Relaxed structures from a DFT study of 1,3-dimethylimidazol-2-ylidene adsorbed on Si(100)-(2×1), with one OH and one H on each dimer, and every OH on the same side of the row

They can include metastable forms and reference structures, such as a clean host or a free molecule. Learned potentials proposed many of the starting structures, and made any amorphous part.

A slab (C5H32N2O4Si56), relaxed in r2SCAN+rVV10 with the first 32 atoms held:
99
Lattice="10.8715 0 0 0 10.8715 0 0 0 32" pbc="T T F"
H 0.806 0.806 5.006
H 6.239 0.804 5
H 1.912 1.912 5.006
H 7.35 1.914 5
H 3.524 3.524 5.006
H 8.957 3.522 5
H 4.63 4.63 5.006
H 10.068 4.632 5
H 0.804 6.239 5
H 6.242 6.242 5.006
H 7.348 7.348 5.006
H 1.914 7.35 5
H 3.522 8.957 5
H 8.959 8.959 5.006
H 4.632 10.068 5
H 10.066 10.066 5.006
Si 0 0 5.928
Si 5.436 0 5.928
Si 2.718 2.718 5.928
Si 8.154 2.718 5.928
Si 0 5.436 5.928
Si 5.436 5.436 5.928
Si 2.718 8.154 5.928
Si 8.154 8.154 5.928
Si 4.077 1.359 7.287
Si 9.513 1.359 7.287
Si 1.359 4.077 7.287
Si 6.795 4.077 7.287
Si 4.077 6.795 7.287
Si 9.513 6.795 7.287
Si 1.359 9.513 7.287
Si 6.795 9.513 7.287
Si 8.134 0.026 8.644
Si 5.466 2.705 8.642
Si 10.848 2.738 8.643
Si 8.161 5.412 8.645
Si 2.697 5.462 8.644
Si 0.03 8.142 8.645
Si 5.41 8.174 8.646
Si 2.735 10.837 8.641
Si 1.352 1.344 9.915
Si 4.094 4.093 9.92
Si 6.769 6.78 9.934
Si 9.527 9.531 9.926
Si 6.803 1.368 10.078
Si 9.502 4.074 10.072
Si 1.369 6.808 10.08
Si 4.065 9.498 10.083
Si 2.757 2.682 11.185
Si 8.184 8.124 11.199
Si 10.865 0.021 11.287
Si 5.403 5.452 11.304
Si 0.006 5.43 11.44
Si 5.434 10.87 11.444
Si 8.159 2.72 11.497
Si 2.732 8.135 11.519
Si 1.46 3.985 12.598
Si 6.872 9.421 12.63
Si 4.027 1.421 12.712
Si 6.715 4.137 12.742
Si 9.456 6.847 12.709
Si 1.297 9.585 12.743
Si 9.582 1.323 12.809
Si 4.092 6.689 12.86
Si 2.218 0.53 13.925
Si 4.914 3.219 13.942
Si 7.651 5.945 13.919
Si 5.961 7.682 13.923
Si 10.346 8.661 13.917
Si 8.608 10.34 13.91
Si 0.557 2.296 13.95
Si 3.091 4.838 14.065
H 2.605 0.185 15.334
H 5.312 2.796 15.328
H 8.039 5.605 15.328
H 10.646 8.305 15.341
O 0.326 2.909 15.474
O 2.476 4.956 15.532
O 5.675 8.261 15.475
O 7.987 10.601 15.455
H 0.975 3.625 15.657
H 6.237 9.019 15.686
H 2.479 8.782 15.899
H 8.472 0.367 15.987
H 1.846 7.132 16.157
H 3.559 5.649 16.605
C 2.228 8.028 16.645
C 4.02 6.458 17.228
H 1.494 8.431 17.341
H 5.72 4.56 17.399
N 3.437 7.648 17.366
H 7.045 5.733 17.458
C 6.13 5.404 17.949
N 5.155 6.481 17.929
C 4.218 8.454 18.157
H 3.951 9.473 18.372
C 5.303 7.719 18.515
H 6.339 5.11 18.977
H 6.164 7.971 19.107

A slab (C5H32N2O4Si56), relaxed in r2SCAN+rVV10 with the first 32 atoms held:
99
Lattice="10.8715 0 0 0 10.8715 0 0 0 32" pbc="T T F"
H 0.806 0.806 5.006
H 6.239 0.804 5
H 1.912 1.912 5.006
H 7.35 1.914 5
H 3.524 3.524 5.006
H 8.957 3.522 5
H 4.63 4.63 5.006
H 10.068 4.632 5
H 0.804 6.239 5
H 6.242 6.242 5.006
H 7.348 7.348 5.006
H 1.914 7.35 5
H 3.522 8.957 5
H 8.959 8.959 5.006
H 4.632 10.068 5
H 10.066 10.066 5.006
Si 0 0 5.928
Si 5.436 0 5.928
Si 2.718 2.718 5.928
Si 8.154 2.718 5.928
Si 0 5.436 5.928
Si 5.436 5.436 5.928
Si 2.718 8.154 5.928
Si 8.154 8.154 5.928
Si 4.077 1.359 7.287
Si 9.513 1.359 7.287
Si 1.359 4.077 7.287
Si 6.795 4.077 7.287
Si 4.077 6.795 7.287
Si 9.513 6.795 7.287
Si 1.359 9.513 7.287
Si 6.795 9.513 7.287
Si 8.132 0.022 8.645
Si 5.46 2.695 8.642
Si 10.848 2.741 8.642
Si 8.169 5.421 8.646
Si 2.695 5.459 8.643
Si 0.019 8.134 8.644
Si 5.414 8.176 8.646
Si 2.746 10.844 8.641
Si 1.362 1.352 9.909
Si 4.082 4.079 9.916
Si 6.79 6.8 9.938
Si 9.508 9.511 9.928
Si 6.793 1.357 10.081
Si 9.507 4.081 10.073
Si 1.359 6.8 10.077
Si 4.08 9.509 10.085
Si 2.734 2.698 11.219
Si 0.017 10.861 11.235
Si 5.434 5.428 11.253
Si 8.155 8.156 11.263
Si 8.155 2.718 11.472
Si 10.869 5.439 11.466
Si 2.726 8.143 11.483
Si 5.446 10.862 11.486
Si 9.591 1.285 12.702
Si 4.013 1.421 12.721
Si 1.432 3.993 12.674
Si 6.729 4.14 12.733
Si 4.141 6.71 12.744
Si 9.447 6.858 12.738
Si 1.297 9.573 12.729
Si 6.868 9.445 12.762
Si 2.212 0.509 13.928
Si 0.503 2.224 13.919
Si 4.923 3.222 13.931
Si 7.642 5.94 13.944
Si 10.366 8.661 13.94
Si 3.178 4.908 13.951
Si 5.925 7.657 13.975
Si 8.668 10.391 13.962
H 2.573 0.159 15.338
H 5.287 2.839 15.334
H 8.015 5.562 15.345
H 10.736 8.297 15.345
O 8.268 0.005 15.503
O 0.025 2.663 15.459
O 2.586 5.21 15.463
O 5.511 8.137 15.496
H 8.788 0.747 15.828
H 0.555 3.373 15.84
H 4.969 7.491 16.012
H 3.191 5.725 16.076
H 2.32 8.171 16.391
H 5.697 4.724 17.009
C 4.048 6.61 17.392
C 2.404 8.45 17.438
H 2.783 9.47 17.504
H 1.422 8.389 17.905
C 5.752 4.957 18.07
N 3.325 7.528 18.079
H 6.761 5.291 18.311
N 4.792 6.008 18.352
H 5.514 4.062 18.645
C 3.611 7.505 19.426
C 4.545 6.535 19.6
H 3.138 8.163 20.134
H 5.042 6.187 20.489

A slab (C5H32N2O4Si56), relaxed in r2SCAN+rVV10 with the first 32 atoms held:
99
Lattice="10.8715 0 0 0 10.8715 0 0 0 32" pbc="T T F"
H 0.806 0.806 5.006
H 6.239 0.804 5
H 1.912 1.912 5.006
H 7.35 1.914 5
H 3.524 3.524 5.006
H 8.957 3.522 5
H 4.63 4.63 5.006
H 10.068 4.632 5
H 0.804 6.239 5
H 6.242 6.242 5.006
H 7.348 7.348 5.006
H 1.914 7.35 5
H 3.522 8.957 5
H 8.959 8.959 5.006
H 4.632 10.068 5
H 10.066 10.066 5.006
Si 0 0 5.928
Si 5.436 0 5.928
Si 2.718 2.718 5.928
Si 8.154 2.718 5.928
Si 0 5.436 5.928
Si 5.436 5.436 5.928
Si 2.718 8.154 5.928
Si 8.154 8.154 5.928
Si 4.077 1.359 7.287
Si 9.513 1.359 7.287
Si 1.359 4.077 7.287
Si 6.795 4.077 7.287
Si 4.077 6.795 7.287
Si 9.513 6.795 7.287
Si 1.359 9.513 7.287
Si 6.795 9.513 7.287
Si 8.13 0.024 8.643
Si 5.45 2.704 8.647
Si 10.849 2.742 8.643
Si 8.173 5.417 8.644
Si 2.696 5.458 8.646
Si 0.027 8.126 8.641
Si 5.414 8.176 8.645
Si 2.742 10.849 8.641
Si 1.364 1.362 9.916
Si 4.071 4.083 9.938
Si 6.791 6.794 9.927
Si 9.515 9.507 9.909
Si 6.79 1.364 10.074
Si 9.513 4.083 10.076
Si 1.362 6.792 10.085
Si 4.076 9.511 10.08
Si 8.17 8.144 11.235
Si 0.017 10.853 11.219
Si 2.715 2.711 11.254
Si 5.438 5.439 11.261
Si 5.436 0.001 11.472
Si 8.152 2.722 11.465
Si 0.008 5.426 11.483
Si 2.728 8.146 11.484
Si 9.588 1.278 12.674
Si 4.01 1.423 12.733
Si 1.421 3.992 12.746
Si 6.729 4.141 12.736
Si 9.451 6.857 12.729
Si 6.873 9.441 12.704
Si 1.297 9.577 12.721
Si 4.151 6.73 12.758
Si 2.205 0.505 13.934
Si 4.925 3.224 13.941
Si 7.648 5.945 13.939
Si 10.366 8.666 13.926
Si 8.657 10.382 13.918
Si 0.459 2.191 13.959
Si 3.21 4.941 13.966
Si 5.95 7.674 13.962
H 2.571 0.12 15.335
H 5.297 2.848 15.343
H 8.014 5.58 15.345
H 10.726 8.319 15.337
O 10.735 2.486 15.468
O 2.795 5.421 15.491
O 5.546 8.157 15.502
O 8.184 10.822 15.459
H 8.719 0.658 15.839
H 6.066 8.896 15.832
H 2.245 4.774 15.99
H 0.468 2.991 16.097
H 10.352 5.336 16.406
H 2.935 1.961 17.065
H 0.122 6.751 17.262
C 1.325 3.893 17.39
C 10.574 5.752 17.386
N 0.662 4.881 18.041
H 9.655 5.806 17.969
C 3.102 2.323 18.077
H 4.124 2.695 18.158
N 2.155 3.39 18.337
H 2.954 1.504 18.781
C 1.069 4.997 19.351
C 2.019 4.047 19.541
H 0.661 5.73 20.026
H 2.595 3.79 20.413

A slab (C5H32N2O4Si56), relaxed in r2SCAN+rVV10 with the first 32 atoms held:
99
Lattice="10.8715 0 0 0 10.8715 0 0 0 32" pbc="T T F"
H 0.806 0.806 5.006
H 6.239 0.804 5
H 1.912 1.912 5.006
H 7.35 1.914 5
H 3.524 3.524 5.006
H 8.957 3.522 5
H 4.63 4.63 5.006
H 10.068 4.632 5
H 0.804 6.239 5
H 6.242 6.242 5.006
H 7.348 7.348 5.006
H 1.914 7.35 5
H 3.522 8.957 5
H 8.959 8.959 5.006
H 4.632 10.068 5
H 10.066 10.066 5.006
Si 0 0 5.928
Si 5.436 0 5.928
Si 2.718 2.718 5.928
Si 8.154 2.718 5.928
Si 0 5.436 5.928
Si 5.436 5.436 5.928
Si 2.718 8.154 5.928
Si 8.154 8.154 5.928
Si 4.077 1.359 7.287
Si 9.513 1.359 7.287
Si 1.359 4.077 7.287
Si 6.795 4.077 7.287
Si 4.077 6.795 7.287
Si 9.513 6.795 7.287
Si 1.359 9.513 7.287
Si 6.795 9.513 7.287
Si 8.132 0.022 8.645
Si 5.46 2.695 8.642
Si 10.848 2.741 8.642
Si 8.169 5.421 8.647
Si 2.695 5.46 8.643
Si 0.019 8.135 8.644
Si 5.414 8.175 8.646
Si 2.745 10.844 8.641
Si 1.362 1.353 9.909
Si 4.082 4.079 9.916
Si 6.79 6.8 9.938
Si 9.508 9.511 9.928
Si 6.794 1.357 10.081
Si 9.508 4.081 10.074
Si 1.359 6.8 10.077
Si 4.08 9.509 10.085
Si 2.734 2.699 11.218
Si 0.017 10.861 11.235
Si 5.433 5.428 11.253
Si 8.156 8.156 11.263
Si 8.155 2.719 11.472
Si 10.869 5.439 11.466
Si 2.726 8.143 11.483
Si 5.446 10.862 11.485
Si 9.591 1.286 12.703
Si 4.014 1.422 12.719
Si 1.434 3.995 12.674
Si 6.729 4.14 12.733
Si 4.14 6.709 12.745
Si 9.447 6.858 12.739
Si 1.297 9.574 12.729
Si 6.869 9.446 12.761
Si 2.212 0.512 13.925
Si 0.503 2.227 13.918
Si 4.924 3.222 13.931
Si 7.643 5.94 13.943
Si 10.367 8.662 13.941
Si 3.178 4.907 13.955
Si 5.927 7.657 13.971
Si 8.669 10.392 13.962
H 2.573 0.165 15.336
H 5.289 2.835 15.332
H 8.013 5.562 15.346
H 10.738 8.298 15.346
O 8.266 0.005 15.503
O 0.029 2.667 15.459
O 2.585 5.204 15.466
O 5.512 8.135 15.495
H 8.786 0.746 15.83
H 0.559 3.378 15.837
H 4.97 7.486 16.003
H 3.181 5.726 16.086
H 2.338 8.207 16.364
H 5.54 4.601 17.081
C 4.032 6.62 17.393
C 2.485 8.544 17.387
H 2.932 9.537 17.372
H 1.523 8.577 17.897
C 5.688 4.934 18.105
N 3.372 7.604 18.051
H 6.721 5.263 18.228
N 4.775 6.031 18.362
H 5.485 4.106 18.785
C 3.695 7.633 19.389
C 4.588 6.631 19.588
H 3.273 8.348 20.075
H 5.094 6.303 20.48

A slab (C5H32N2O4Si56), relaxed in r2SCAN+rVV10 with the first 32 atoms held:
99
Lattice="10.8715 0 0 0 10.8715 0 0 0 32" pbc="T T F"
H 0.806 0.806 5.006
H 6.239 0.804 5
H 1.912 1.912 5.006
H 7.35 1.914 5
H 3.524 3.524 5.006
H 8.957 3.522 5
H 4.63 4.63 5.006
H 10.068 4.632 5
H 0.804 6.239 5
H 6.242 6.242 5.006
H 7.348 7.348 5.006
H 1.914 7.35 5
H 3.522 8.957 5
H 8.959 8.959 5.006
H 4.632 10.068 5
H 10.066 10.066 5.006
Si 0 0 5.928
Si 5.436 0 5.928
Si 2.718 2.718 5.928
Si 8.154 2.718 5.928
Si 0 5.436 5.928
Si 5.436 5.436 5.928
Si 2.718 8.154 5.928
Si 8.154 8.154 5.928
Si 4.077 1.359 7.287
Si 9.513 1.359 7.287
Si 1.359 4.077 7.287
Si 6.795 4.077 7.287
Si 4.077 6.795 7.287
Si 9.513 6.795 7.287
Si 1.359 9.513 7.287
Si 6.795 9.513 7.287
Si 8.13 0.02 8.642
Si 5.443 2.693 8.647
Si 10.851 2.744 8.643
Si 8.184 5.425 8.646
Si 2.692 5.455 8.645
Si 0.017 8.117 8.643
Si 5.416 8.179 8.643
Si 2.749 10.86 8.642
Si 1.376 1.377 9.918
Si 4.048 4.06 9.934
Si 6.81 6.815 9.927
Si 9.505 9.498 9.914
Si 6.786 1.354 10.072
Si 9.526 4.092 10.081
Si 1.347 6.776 10.085
Si 4.084 9.519 10.077
Si 5.464 5.406 11.194
Si 0.042 10.835 11.181
Si 2.678 2.738 11.308
Si 8.144 8.183 11.289
Si 8.168 2.709 11.435
Si 2.716 8.148 11.445
Si 0.017 5.414 11.528
Si 5.442 10.87 11.495
Si 9.632 1.274 12.594
Si 4.162 6.706 12.629
Si 3.993 1.414 12.73
Si 6.738 4.121 12.697
Si 9.45 6.873 12.74
Si 1.308 9.573 12.711
Si 6.865 9.483 12.824
Si 1.381 3.974 12.884
Si 2.207 0.489 13.948
Si 4.932 3.218 13.904
Si 3.263 4.968 13.936
Si 7.629 5.934 13.9
Si 5.905 7.616 13.922
Si 10.363 8.693 13.927
Si 8.714 10.469 13.951
Si 0.392 2.11 14.087
H 2.624 0.046 15.32
H 5.302 2.86 15.31
H 7.945 5.567 15.312
H 10.744 8.353 15.338
O 8.525 0.25 15.47
O 10.62 2.179 15.544
O 3.021 5.542 15.496
O 5.386 7.834 15.515
H 9.25 0.91 15.616
H 0.221 6.098 15.705
H 3.635 6.258 15.708
H 5.09 8.727 15.715
H 0.736 4.493 16.281
H 9.687 3.151 16.489
C 0.31 5.448 16.575
H 7.362 2.264 17.033
C 9.239 4.019 17.032
N 9.861 5.193 17.139
H 0.945 5.925 17.319
H 6.086 3.452 17.351
N 8.036 4.146 17.599
C 7.051 3.079 17.685
C 9.037 6.095 17.769
H 9.323 7.12 17.924
C 7.886 5.434 18.063
H 6.977 5.771 18.528
H 6.979 2.723 18.713

A slab (C5H32N2O4Si56), relaxed in r2SCAN+rVV10 with the first 32 atoms held:
99
Lattice="10.8715 0 0 0 10.8715 0 0 0 32" pbc="T T F"
H 0.806 0.806 5.006
H 6.239 0.804 5
H 1.912 1.912 5.006
H 7.35 1.914 5
H 3.524 3.524 5.006
H 8.957 3.522 5
H 4.63 4.63 5.006
H 10.068 4.632 5
H 0.804 6.239 5
H 6.242 6.242 5.006
H 7.348 7.348 5.006
H 1.914 7.35 5
H 3.522 8.957 5
H 8.959 8.959 5.006
H 4.632 10.068 5
H 10.066 10.066 5.006
Si 0 0 5.928
Si 5.436 0 5.928
Si 2.718 2.718 5.928
Si 8.154 2.718 5.928
Si 0 5.436 5.928
Si 5.436 5.436 5.928
Si 2.718 8.154 5.928
Si 8.154 8.154 5.928
Si 4.077 1.359 7.287
Si 9.513 1.359 7.287
Si 1.359 4.077 7.287
Si 6.795 4.077 7.287
Si 4.077 6.795 7.287
Si 9.513 6.795 7.287
Si 1.359 9.513 7.287
Si 6.795 9.513 7.287
Si 8.132 0.022 8.645
Si 5.46 2.695 8.642
Si 10.848 2.741 8.642
Si 8.169 5.421 8.647
Si 2.695 5.459 8.643
Si 0.019 8.134 8.644
Si 5.415 8.175 8.646
Si 2.746 10.844 8.641
Si 1.362 1.353 9.909
Si 4.082 4.079 9.916
Si 6.79 6.8 9.938
Si 9.508 9.511 9.928
Si 6.794 1.357 10.08
Si 9.508 4.081 10.074
Si 1.359 6.8 10.077
Si 4.08 9.509 10.085
Si 2.734 2.699 11.219
Si 0.017 10.861 11.234
Si 5.434 5.428 11.253
Si 8.156 8.156 11.263
Si 8.155 2.718 11.472
Si 10.869 5.439 11.466
Si 2.726 8.143 11.483
Si 5.446 10.862 11.485
Si 9.591 1.285 12.702
Si 4.014 1.422 12.72
Si 1.434 3.995 12.675
Si 6.729 4.14 12.732
Si 4.141 6.709 12.744
Si 9.448 6.858 12.739
Si 1.297 9.574 12.729
Si 6.869 9.446 12.762
Si 2.212 0.511 13.926
Si 0.503 2.226 13.918
Si 4.924 3.221 13.93
Si 7.643 5.94 13.943
Si 10.368 8.662 13.942
Si 3.18 4.908 13.954
Si 5.928 7.657 13.971
Si 8.669 10.391 13.963
H 2.573 0.164 15.337
H 5.289 2.836 15.332
H 8.013 5.562 15.345
H 10.74 8.297 15.346
O 8.268 0.006 15.503
O 0.026 2.663 15.459
O 2.59 5.207 15.467
O 5.512 8.134 15.495
H 8.789 0.746 15.829
H 0.555 3.374 15.84
H 4.986 7.476 16.009
H 3.196 5.716 16.085
H 2.387 8.197 16.346
H 5.605 4.619 17.084
C 4.058 6.602 17.396
C 2.513 8.527 17.375
H 2.958 9.521 17.377
H 1.539 8.554 17.864
N 3.388 7.583 18.049
C 5.691 4.902 18.129
H 6.719 5.203 18.334
N 4.784 6.007 18.374
H 5.428 4.049 18.755
C 3.689 7.605 19.392
C 4.578 6.6 19.601
H 3.258 8.317 20.075
H 5.067 6.267 20.499

A slab (C5H32N2O4Si56), relaxed in r2SCAN+rVV10 with the first 32 atoms held:
99
Lattice="10.8715 0 0 0 10.8715 0 0 0 32" pbc="T T F"
H 0.806 0.806 5.006
H 6.239 0.804 5
H 1.912 1.912 5.006
H 7.35 1.914 5
H 3.524 3.524 5.006
H 8.957 3.522 5
H 4.63 4.63 5.006
H 10.068 4.632 5
H 0.804 6.239 5
H 6.242 6.242 5.006
H 7.348 7.348 5.006
H 1.914 7.35 5
H 3.522 8.957 5
H 8.959 8.959 5.006
H 4.632 10.068 5
H 10.066 10.066 5.006
Si 0 0 5.928
Si 5.436 0 5.928
Si 2.718 2.718 5.928
Si 8.154 2.718 5.928
Si 0 5.436 5.928
Si 5.436 5.436 5.928
Si 2.718 8.154 5.928
Si 8.154 8.154 5.928
Si 4.077 1.359 7.287
Si 9.513 1.359 7.287
Si 1.359 4.077 7.287
Si 6.795 4.077 7.287
Si 4.077 6.795 7.287
Si 9.513 6.795 7.287
Si 1.359 9.513 7.287
Si 6.795 9.513 7.287
Si 8.133 0.025 8.643
Si 5.467 2.706 8.642
Si 10.848 2.738 8.642
Si 8.161 5.411 8.647
Si 2.697 5.462 8.643
Si 0.03 8.143 8.646
Si 5.41 8.173 8.645
Si 2.735 10.835 8.643
Si 1.351 1.344 9.913
Si 4.093 4.094 9.917
Si 6.765 6.778 9.935
Si 9.526 9.533 9.928
Si 6.802 1.365 10.078
Si 9.504 4.071 10.072
Si 1.371 6.81 10.081
Si 4.064 9.493 10.085
Si 2.76 2.68 11.179
Si 8.18 8.124 11.197
Si 10.862 0.028 11.289
Si 5.395 5.455 11.307
Si 0.013 5.427 11.436
Si 5.434 10.865 11.445
Si 8.16 2.716 11.495
Si 2.734 8.131 11.527
Si 1.477 3.991 12.593
Si 6.877 9.424 12.634
Si 4.026 1.418 12.709
Si 6.712 4.133 12.73
Si 9.454 6.839 12.698
Si 1.296 9.59 12.741
Si 9.582 1.329 12.823
Si 4.096 6.69 12.882
Si 2.21 0.538 13.926
Si 4.927 3.204 13.945
Si 7.647 5.939 13.906
Si 5.972 7.686 13.937
Si 10.347 8.651 13.902
Si 8.622 10.334 13.924
Si 0.561 2.313 13.95
Si 3.111 4.823 14.084
H 2.591 0.2 15.338
H 5.342 2.763 15.318
H 8.017 5.581 15.311
H 10.663 8.283 15.314
O 0.375 2.967 15.469
O 2.472 4.883 15.543
O 5.713 8.255 15.496
O 8.107 10.557 15.517
H 1.106 3.622 15.614
H 7.809 0.578 15.715
H 2.858 8.819 15.737
H 6.326 8.968 15.719
H 3.418 7.225 16.301
H 1.53 5.832 16.485
C 2.965 8.166 16.602
H 10.088 4.885 16.999
C 1.058 6.683 17.036
N 1.651 7.87 17.163
H 8.786 6.028 17.373
H 3.585 8.653 17.35
N 10.721 6.772 17.597
C 9.769 5.675 17.677
C 0.801 8.743 17.801
H 1.061 9.773 17.971
C 10.537 8.049 18.079
H 9.617 8.357 18.545
H 9.729 5.292 18.697

A slab (C5H32N2O4Si56), relaxed in r2SCAN+rVV10 with the first 32 atoms held:
99
Lattice="10.8715 0 0 0 10.8715 0 0 0 32" pbc="T T F"
H 0.806 0.806 5.006
H 6.239 0.804 5
H 1.912 1.912 5.006
H 7.35 1.914 5
H 3.524 3.524 5.006
H 8.957 3.522 5
H 4.63 4.63 5.006
H 10.068 4.632 5
H 0.804 6.239 5
H 6.242 6.242 5.006
H 7.348 7.348 5.006
H 1.914 7.35 5
H 3.522 8.957 5
H 8.959 8.959 5.006
H 4.632 10.068 5
H 10.066 10.066 5.006
Si 0 0 5.928
Si 5.436 0 5.928
Si 2.718 2.718 5.928
Si 8.154 2.718 5.928
Si 0 5.436 5.928
Si 5.436 5.436 5.928
Si 2.718 8.154 5.928
Si 8.154 8.154 5.928
Si 4.077 1.359 7.287
Si 9.513 1.359 7.287
Si 1.359 4.077 7.287
Si 6.795 4.077 7.287
Si 4.077 6.795 7.287
Si 9.513 6.795 7.287
Si 1.359 9.513 7.287
Si 6.795 9.513 7.287
Si 8.127 0.021 8.645
Si 5.451 2.685 8.642
Si 10.851 2.744 8.644
Si 8.184 5.424 8.642
Si 2.693 5.457 8.643
Si 0.007 8.13 8.645
Si 5.415 8.18 8.644
Si 2.747 10.86 8.645
Si 1.374 1.378 9.926
Si 4.07 4.063 9.916
Si 6.811 6.811 9.921
Si 9.485 9.497 9.932
Si 6.78 1.344 10.083
Si 9.521 4.086 10.077
Si 1.348 6.793 10.072
Si 4.086 9.526 10.081
Si 5.474 5.403 11.188
Si 0.028 10.843 11.195
Si 2.711 2.74 11.287
Si 8.12 8.171 11.304
Si 8.149 2.717 11.443
Si 2.725 8.147 11.441
Si 0.004 5.439 11.496
Si 5.449 10.852 11.52
Si 9.587 1.268 12.626
Si 4.18 6.706 12.605
Si 4.012 1.431 12.745
Si 6.744 4.139 12.713
Si 9.431 6.854 12.741
Si 1.299 9.565 12.704
Si 1.428 4.043 12.808
Si 6.811 9.408 12.861
Si 2.182 0.51 13.911
Si 0.449 2.191 13.905
Si 4.936 3.247 13.926
Si 7.633 5.936 13.945
Si 10.369 8.662 13.917
Si 8.681 10.4 13.922
Si 3.275 5.013 13.952
Si 5.814 7.559 14.074
H 2.463 0.151 15.337
H 5.325 2.902 15.335
H 8.034 5.511 15.329
H 10.761 8.32 15.325
O 8.402 0.108 15.476
O 10.7 2.451 15.451
O 3.041 5.623 15.478
O 5.205 7.684 15.543
H 8.948 0.879 15.677
H 3.69 6.337 15.664
H 5.018 0.634 15.86
H 0.294 3.111 15.972
H 4.485 9.822 16.132
H 6.262 8.434 16.624
C 4.814 10.743 16.612
C 6.678 9.275 17.233
H 4.057 0.236 17.305
N 6.043 10.442 17.334
H 9.708 8.702 17.405
H 8.457 7.453 17.491
N 7.806 9.368 17.941
C 8.843 8.351 17.966
C 6.782 0.431 18.107
H 6.466 1.443 18.293
C 7.896 10.627 18.49
H 9.124 8.133 18.995
H 8.742 0.063 19.078

A slab (C5H32N2O4Si56), relaxed in r2SCAN+rVV10 with the first 32 atoms held:
99
Lattice="10.8715 0 0 0 10.8715 0 0 0 32" pbc="T T F"
H 0.806 0.806 5.006
H 6.239 0.804 5
H 1.912 1.912 5.006
H 7.35 1.914 5
H 3.524 3.524 5.006
H 8.957 3.522 5
H 4.63 4.63 5.006
H 10.068 4.632 5
H 0.804 6.239 5
H 6.242 6.242 5.006
H 7.348 7.348 5.006
H 1.914 7.35 5
H 3.522 8.957 5
H 8.959 8.959 5.006
H 4.632 10.068 5
H 10.066 10.066 5.006
Si 0 0 5.928
Si 5.436 0 5.928
Si 2.718 2.718 5.928
Si 8.154 2.718 5.928
Si 0 5.436 5.928
Si 5.436 5.436 5.928
Si 2.718 8.154 5.928
Si 8.154 8.154 5.928
Si 4.077 1.359 7.287
Si 9.513 1.359 7.287
Si 1.359 4.077 7.287
Si 6.795 4.077 7.287
Si 4.077 6.795 7.287
Si 9.513 6.795 7.287
Si 1.359 9.513 7.287
Si 6.795 9.513 7.287
Si 8.133 0.025 8.643
Si 5.469 2.703 8.643
Si 10.845 2.74 8.642
Si 8.159 5.414 8.647
Si 2.698 5.461 8.641
Si 0.027 8.143 8.648
Si 5.412 8.174 8.647
Si 2.736 10.836 8.641
Si 1.348 1.341 9.908
Si 4.096 4.094 9.915
Si 6.771 6.782 9.94
Si 9.52 9.53 9.93
Si 6.806 1.364 10.081
Si 9.496 4.072 10.073
Si 1.37 6.805 10.077
Si 4.07 9.499 10.085
Si 2.757 2.679 11.17
Si 8.179 8.128 11.215
Si 10.862 0.022 11.282
Si 5.401 5.453 11.304
Si 0.003 5.428 11.434
Si 8.157 2.716 11.505
Si 2.735 8.134 11.512
Si 5.442 10.866 11.454
Si 1.463 3.982 12.58
Si 4.025 1.426 12.7
Si 6.708 4.136 12.744
Si 9.465 6.849 12.712
Si 6.872 9.418 12.664
Si 1.291 9.576 12.725
Si 9.586 1.319 12.818
Si 4.099 6.699 12.86
Si 2.226 0.508 13.902
Si 0.58 2.286 13.941
Si 4.891 3.23 13.939
Si 7.662 5.938 13.917
Si 10.37 8.649 13.934
Si 8.627 10.33 13.928
Si 5.963 7.67 13.957
Si 3.06 4.88 14.054
H 2.623 0.13 15.297
H 5.316 2.758 15.303
H 8.061 5.587 15.321
H 10.718 8.288 15.345
O 0.413 2.917 15.48
O 2.37 5.018 15.49
O 5.677 8.19 15.527
O 8.014 10.606 15.475
H 0.959 3.737 15.557
H 6.237 8.939 15.765
H 8.555 0.307 16.025
H 6.155 5.432 16.489
H 4.481 6.002 16.678
H 2.943 4.24 16.773
H 1.801 1.985 17.185
C 5.325 5.542 17.186
C 3.693 3.721 17.438
H 2.846 0.602 17.555
N 4.908 4.228 17.661
C 2.53 1.588 17.891
N 3.684 2.476 17.922
H 5.636 6.162 18.026
C 5.692 3.289 18.287
C 4.919 2.184 18.456
H 6.721 3.477 18.535
H 5.14 1.225 18.889
H 2.09 1.52 18.886
